Relaxed structures: P-3m1 Li2CeN2(0001) on R-3m GeSb2Te4(0001)

4 cells of Li2CeN2(0001) on 3 of GeSb2Te4(0001), with [2-1-10] along [10-10]; the film is strained by +3.4% and +3.4% in the plane and −1.8% along its normal. The learned potential PET-MAD placed the film on the substrate, for up to three pairs of terminations. DFT then relaxed up to 6 Å on each side of the interface, with the rest of the substrate held and the rest of the film rigid, and the same atoms of each slab alone.

The interface (20 Ce, 6 Ge, 40 Li, 40 N, 12 Sb and 24 Te atoms), relaxed in r2SCAN+rVV10:
142
Lattice="0 7.3783 0 -6.3898 -3.6891 0 0 0 67.2" pbc="T T F"
Te -6.388 -1.229 7.395
Te -2.128 -1.229 7.395
Te -4.258 2.46 7.395
Sb -6.384 1.232 9.094
Sb -2.124 1.232 9.094
Sb -4.254 4.921 9.094
Te -6.388 -3.687 11.104
Te -4.258 0.002 11.104
Te -2.129 3.691 11.104
Ge -2.13 -1.23 12.761
Ge -4.26 2.459 12.761
Ge 0 2.459 12.761
Te -4.26 -2.459 14.45
Te -2.13 1.23 14.45
Te 0 4.919 14.45
Sb -4.26 0 16.458
Sb 0 0 16.458
Sb -2.13 3.689 16.458
Te -2.13 -1.23 18.158
Te -4.26 2.459 18.158
Te 0 2.459 18.158
Te -4.26 -2.459 21.113
Te -2.13 1.23 21.113
Te 0 4.919 21.113
Sb -4.26 0 22.813
Sb 0 0 22.813
Sb -2.13 3.689 22.813
Te -2.13 -1.23 24.822
Te -4.26 2.459 24.822
Te 0 2.459 24.822
Ge -4.26 -2.459 26.511
Ge -2.13 1.23 26.511
Ge 0 4.919 26.511
Te -4.275 0.007 28.192
Te -6.384 3.673 28.192
Te -2.118 3.697 28.19
Sb -2.153 -1.203 30.181
Sb -0.015 2.428 30.167
Sb -4.235 2.47 30.168
Te 0 4.916 31.788
Te -4.259 -2.455 31.94
Te -2.13 1.227 31.97
Li -3.304 -0.573 34.408
Li -0.028 1.32 34.407
Li -3.282 3.169 34.414
Li -0.076 4.992 34.506
N -5.396 -0.545 35.372
N -2.21 1.313 35.38
N -5.4 3.15 35.377
N -2.202 4.994 35.377
Ce -4.334 -2.386 36.55
Ce -1.141 -0.535 36.537
Ce -4.331 1.304 36.545
Ce -1.143 3.147 36.545
N -3.268 -0.538 37.732
N -0.076 1.303 37.732
N -3.27 3.15 37.732
N -0.074 4.993 37.727
Li -5.4 -0.538 38.642
Li -2.204 1.301 38.643
Li -5.403 3.148 38.641
Li -2.202 4.997 38.641
Li -3.27 -0.54 39.743
Li -0.075 1.305 39.743
Li -3.27 3.149 39.743
Li -0.075 4.994 39.743
N -5.4 -0.539 40.662
N -2.205 1.305 40.662
N -5.4 3.15 40.662
N -2.205 4.994 40.662
Ce -4.334 -2.385 41.852
Ce -1.139 -0.541 41.852
Ce -4.334 1.304 41.852
Ce -1.139 3.149 41.852
N -3.271 -0.54 43.042
N -0.076 1.304 43.042
N -3.271 3.149 43.042
N -0.076 4.994 43.042
Li -5.4 -0.541 43.961
Li -2.205 1.304 43.961
Li -5.4 3.148 43.961
Li -2.205 4.993 43.961
Li -3.27 -0.54 45.075
Li -0.075 1.305 45.075
Li -3.27 3.149 45.075
Li -0.075 4.994 45.075
N -5.4 -0.539 45.995
N -2.205 1.305 45.995
N -5.4 3.15 45.995
N -2.205 4.994 45.995
Ce -4.334 -2.385 47.184
Ce -1.139 -0.541 47.184
Ce -4.334 1.304 47.184
Ce -1.139 3.149 47.184
N -3.271 -0.54 48.374
N -0.076 1.304 48.374
N -3.271 3.149 48.374
N -0.076 4.994 48.374
Li -5.4 -0.541 49.293
Li -2.205 1.304 49.293
Li -5.4 3.148 49.293
Li -2.205 4.993 49.293
Li -3.27 -0.54 50.407
Li -0.075 1.305 50.407
Li -3.27 3.149 50.407
Li -0.075 4.994 50.407
N -5.4 -0.539 51.327
N -2.205 1.305 51.327
N -5.4 3.15 51.327
N -2.205 4.994 51.327
Ce -4.334 -2.385 52.516
Ce -1.139 -0.541 52.516
Ce -4.334 1.304 52.516
Ce -1.139 3.149 52.516
N -3.271 -0.54 53.707
N -0.076 1.304 53.707
N -3.271 3.149 53.707
N -0.076 4.994 53.707
Li -5.4 -0.541 54.625
Li -2.205 1.304 54.625
Li -5.4 3.148 54.625
Li -2.205 4.993 54.625
Li -3.271 -0.541 55.686
Li -0.076 1.303 55.686
Li -3.271 3.148 55.686
Li -0.076 4.992 55.686
N -5.397 -0.545 56.619
N -2.203 1.3 56.619
N -5.397 3.144 56.619
N -2.203 4.989 56.619
Ce -4.324 -2.382 57.787
Ce -1.129 -0.537 57.787
Ce -4.324 1.307 57.787
Ce -1.129 3.152 57.787
N -3.271 -0.546 58.996
N -0.076 1.298 58.996
N -3.271 3.143 58.996
N -0.076 4.988 58.996
Li -5.394 -0.543 59.85
Li -2.199 1.302 59.85
Li -5.394 3.146 59.85
Li -2.199 4.991 59.85

The strained slab of P-3m1 Li2CeN2(0001) alone (20 Ce, 40 Li and 40 N atoms), relaxed in r2SCAN+rVV10:
100
Lattice="0 7.3783 0 -6.3898 -3.6891 0 0 0 38.4" pbc="T T F"
Li -3.269 -0.538 6.511
Li -0.074 1.307 6.511
Li -3.269 3.152 6.511
Li -0.074 4.996 6.511
N -5.399 -0.538 7.375
N -2.205 1.307 7.375
N -5.399 3.151 7.375
N -2.205 4.996 7.375
Ce -4.334 -2.382 8.568
Ce -1.139 -0.538 8.568
Ce -4.334 1.307 8.568
Ce -1.139 3.152 8.568
N -3.269 -0.538 9.745
N -0.074 1.306 9.745
N -3.269 3.151 9.745
N -0.074 4.995 9.745
Li -5.399 -0.538 10.665
Li -2.204 1.306 10.665
Li -5.399 3.151 10.665
Li -2.204 4.995 10.665
Li -3.27 -0.539 11.759
Li -0.075 1.306 11.759
Li -3.27 3.151 11.759
Li -0.075 4.995 11.759
N -5.399 -0.538 12.678
N -2.205 1.307 12.678
N -5.399 3.151 12.678
N -2.205 4.996 12.678
Ce -4.334 -2.384 13.868
Ce -1.139 -0.539 13.868
Ce -4.334 1.306 13.868
Ce -1.139 3.15 13.868
N -3.271 -0.539 15.058
N -0.076 1.306 15.058
N -3.271 3.15 15.058
N -0.076 4.995 15.058
Li -5.4 -0.539 15.977
Li -2.205 1.305 15.977
Li -5.4 3.15 15.977
Li -2.205 4.995 15.977
Li -3.27 -0.539 17.091
Li -0.075 1.306 17.091
Li -3.27 3.151 17.091
Li -0.075 4.995 17.091
N -5.399 -0.538 18.011
N -2.205 1.307 18.011
N -5.399 3.151 18.011
N -2.205 4.996 18.011
Ce -4.334 -2.384 19.2
Ce -1.139 -0.539 19.2
Ce -4.334 1.306 19.2
Ce -1.139 3.15 19.2
N -3.271 -0.539 20.39
N -0.076 1.306 20.39
N -3.271 3.15 20.39
N -0.076 4.995 20.39
Li -5.4 -0.539 21.309
Li -2.205 1.305 21.309
Li -5.4 3.15 21.309
Li -2.205 4.995 21.309
Li -3.27 -0.539 22.423
Li -0.075 1.306 22.423
Li -3.27 3.151 22.423
Li -0.075 4.995 22.423
N -5.399 -0.538 23.343
N -2.205 1.307 23.343
N -5.399 3.151 23.343
N -2.205 4.996 23.343
Ce -4.334 -2.384 24.532
Ce -1.139 -0.539 24.532
Ce -4.334 1.306 24.532
Ce -1.139 3.15 24.532
N -3.271 -0.539 25.723
N -0.076 1.306 25.723
N -3.271 3.15 25.723
N -0.076 4.995 25.723
Li -5.4 -0.539 26.641
Li -2.205 1.305 26.641
Li -5.4 3.15 26.641
Li -2.205 4.995 26.641
Li -3.271 -0.54 27.702
Li -0.076 1.305 27.702
Li -3.271 3.149 27.702
Li -0.076 4.994 27.702
N -5.397 -0.543 28.635
N -2.202 1.301 28.635
N -5.397 3.146 28.635
N -2.202 4.991 28.635
Ce -4.324 -2.38 29.803
Ce -1.129 -0.536 29.803
Ce -4.324 1.309 29.803
Ce -1.129 3.153 29.803
N -3.271 -0.545 31.012
N -0.076 1.3 31.012
N -3.271 3.145 31.012
N -0.076 4.989 31.012
Li -5.394 -0.541 31.866
Li -2.199 1.303 31.866
Li -5.394 3.148 31.866
Li -2.199 4.992 31.866
